Relaxed point defects in GeGa2Te2Si (R3m)

Each is one defect in a periodic cell, named by the atoms that it adds and removes. Nearby atoms may have rearranged, and its site needn't be the most stable one. Unless it was free, the lattice is the bulk crystal's, which may come from another functional.

Ga in place of one Ge atom (Ga33Ge15Si16Te32, charge -1), relaxed in r2SCAN+rVV10:
96
Lattice="8.027 -4.6344 -11.6547 0 9.2688 -11.6547 8.027 4.6344 11.6547" pbc="T T T"
Ga 8.019 2.3 -20.23
Ga 5.997 5.817 -20.232
Ga 10.046 5.819 -20.23
Si 8.022 2.326 -17.858
Si 6.037 5.784 -17.86
Si 10.021 5.791 -17.858
Ga 8.032 4.629 -17.138
Ga 8.03 4.619 -14.729
Te 8.029 -0.007 -13.394
Te 6.017 3.458 -13.362
Te 10.041 3.466 -13.359
Te 4.024 6.946 -13.401
Te 8.033 6.946 -13.362
Te 12.04 6.949 -13.402
Te 8.025 -2.311 -9.87
Te 6.023 1.169 -9.87
Te 10.026 1.169 -9.872
Te 4.009 4.65 -9.87
Te 8.023 4.645 -9.867
Te 12.037 4.648 -9.87
Te 1.994 8.125 -9.863
Te 6.014 8.12 -9.871
Te 10.036 8.115 -9.87
Te 14.052 8.124 -9.868
Ga 4.012 0.001 -8.595
Ga 8.021 0.001 -8.587
Ga 12.034 0.004 -8.599
Ga 1.99 3.494 -8.595
Ga 6.008 3.488 -8.592
Ga 10.031 3.487 -8.592
Ga 14.05 3.492 -8.597
Ga 3.996 6.973 -8.587
Ga 8.02 6.97 -8.591
Ga 12.048 6.972 -8.587
Ga 6.005 10.443 -8.592
Ga 10.04 10.44 -8.591
Si 4.025 -0.003 -6.211
Si 8.029 -0.007 -6.207
Si 12.04 -0.001 -6.215
Si 2.009 3.484 -6.21
Si 6.021 3.479 -6.209
Si 10.031 3.478 -6.21
Si 14.047 3.477 -6.213
Si 8.026 6.95 -6.209
Si 4.002 6.959 -6.207
Si 12.049 6.954 -6.207
Si 6.016 10.423 -6.209
Si 10.043 10.421 -6.207
Ge 6.019 -1.175 -5.46
Ge 10.047 -1.168 -5.459
Ge 4.01 2.313 -5.471
Ge 8.027 2.311 -5.453
Ge 12.045 2.313 -5.471
Ge 1.991 5.793 -5.456
Ge 6.012 5.798 -5.453
Ge 10.04 5.795 -5.452
Ge 14.06 5.785 -5.457
Ge 4.005 9.283 -5.459
Ge 8.029 9.273 -5.47
Ge 12.054 9.278 -5.459
Ga 6.054 -1.185 -3.03
Ga 10.015 -1.182 -3.029
Ga 4.02 2.312 -3.041
Ga 8.034 2.313 -3.026
Ga 12.045 2.311 -3.04
Ga 2.006 5.81 -3.025
Ga 6.023 5.789 -3.025
Ga 10.04 5.786 -3.025
Ga 14.057 5.803 -3.026
Ga 3.989 9.255 -3.029
Ga 8.033 9.261 -3.041
Ga 12.077 9.253 -3.028
Te 2.011 1.154 -1.754
Te 6.019 1.151 -1.762
Te 10.042 1.152 -1.758
Te 14.049 1.155 -1.755
Te 4.012 4.625 -1.756
Te 12.045 4.622 -1.754
Te 6.022 8.114 -1.759
Te 10.038 8.111 -1.76
Te 8.03 11.579 -1.754
Te 8.027 4.632 -1.743
Te 8.022 9.264 1.749
Te 4.021 2.334 1.753
Te 8.027 2.32 1.787
Te 12.028 2.331 1.753
Te 6.015 5.804 1.78
Te 10.038 5.805 1.783
Ga 8.024 4.647 3.054
Si 8.032 4.633 5.438
Ge 6.025 3.475 6.197
Ge 10.041 3.473 6.199
Ge 8.031 6.949 6.197
Ga 6.02 3.466 8.625
Ga 10.049 3.463 8.627
Ga 8.034 6.953 8.625
